Relaxed crystal structures

InAlO2 (R-3m), relaxed in HSE06:
{"group": "R-3m", "cell": {"a": 2.894, "c": 19.292}, "sites": [["In", "3a", 0, 0, 0], ["Al", "3b", 0, 0, 0.5], ["O", "6c", 0, 0, 0.1169]]}

InAlO2 (Pbca), relaxed in HSE06:
{"group": "Pbca", "cell": {"a": 5.497, "b": 11.231, "c": 16.106}, "sites": [["In", "8c", 0.7669, -0.037, 0.077], ["In", "8c", 1.0328, 0.2454, 0.225], ["Al", "8c", 0.2608, -0.0019, 0.1859], ["Al", "8c", 0.2847, 0.2508, 0.0578], ["O", "8c", 0.5855, 0.2746, 0.0258], ["O", "8c", 0.1867, 0.372, 0.1212], ["O", "8c", 0.4819, 0.9902, 0.2632], ["O", "8c", 0.2467, 0.13, 0.1273]]}

Zn2Ga2O5 (R3m), relaxed in HSE06:
{"group": "R3m", "cell": {"a": 3.181, "c": 33.66}, "sites": [["Zn", "3a", 0, 0, 0], ["Zn", "3a", 0, 0, 0.1596], ["Ga", "3a", 0, 0, 0.4132], ["Ga", "3a", 0, 0, 0.5797], ["O", "3a", 0, 0, 0.0799], ["O", "3a", 0, 0, 0.2183], ["O", "3a", 0, 0, 0.3538], ["O", "3a", 0, 0, 0.4727], ["O", "3a", 0, 0, 0.9413]]}

Bi2GaO5 (C2/c), relaxed in HSE06:
{"group": "C2/c", "cell": {"a": 15.528, "b": 6.969, "c": 10.888, "beta": 122.53}, "sites": [["Bi", "8f", 0.0424, 0.2328, 0.4883], ["Bi", "8f", 0.1418, 0.3876, 0.8457], ["Ga", "8f", 0.1928, 0.1021, 0.3017], ["O", "8f", 0.0072, 0.364, 0.8778], ["O", "8f", 0.0933, 0.0255, 0.1163], ["O", "8f", 0.1349, 0.308, 0.3372], ["O", "8f", 0.1868, 0.3563, 0.6873], ["O", "8f", 0.2144, 0.0945, 0.9317]]}

Bi2GaO5 (Cc), relaxed in HSE06:
{"group": "Cc", "cell": {"a": 15.692, "b": 6.946, "c": 10.67, "beta": 122.41}, "sites": [["Bi", "4a", 0.0424, 0.2126, 0.4883], ["Bi", "4a", 0.9546, 0.2472, 0.0137], ["Bi", "4a", 0.1245, 0.3696, 0.8413], ["Bi", "4a", 0.8358, 0.3961, 0.6409], ["Ga", "4a", 0.1829, 0.1149, 0.3], ["Ga", "4a", 0.7938, 0.1009, 0.1962], ["O", "4a", 0.0113, 0.3927, 0.8909], ["O", "4a", -0.0038, 0.3253, 0.6286], ["O", "4a", 0.0858, 0.049, 0.1081], ["O", "4a", 0.9023, 0.0096, 0.3726], ["O", "4a", 0.1186, 0.334, 0.3083], ["O", "4a", 0.8393, 0.2968, 0.134], ["O", "4a", 0.1862, 0.3203, 0.7078], ["O", "4a", 0.8048, 0.3803, 0.816], ["O", "4a", 0.176, 0.076, 0.9178], ["O", "4a", 0.2478, 0.4076, 0.0541]]}
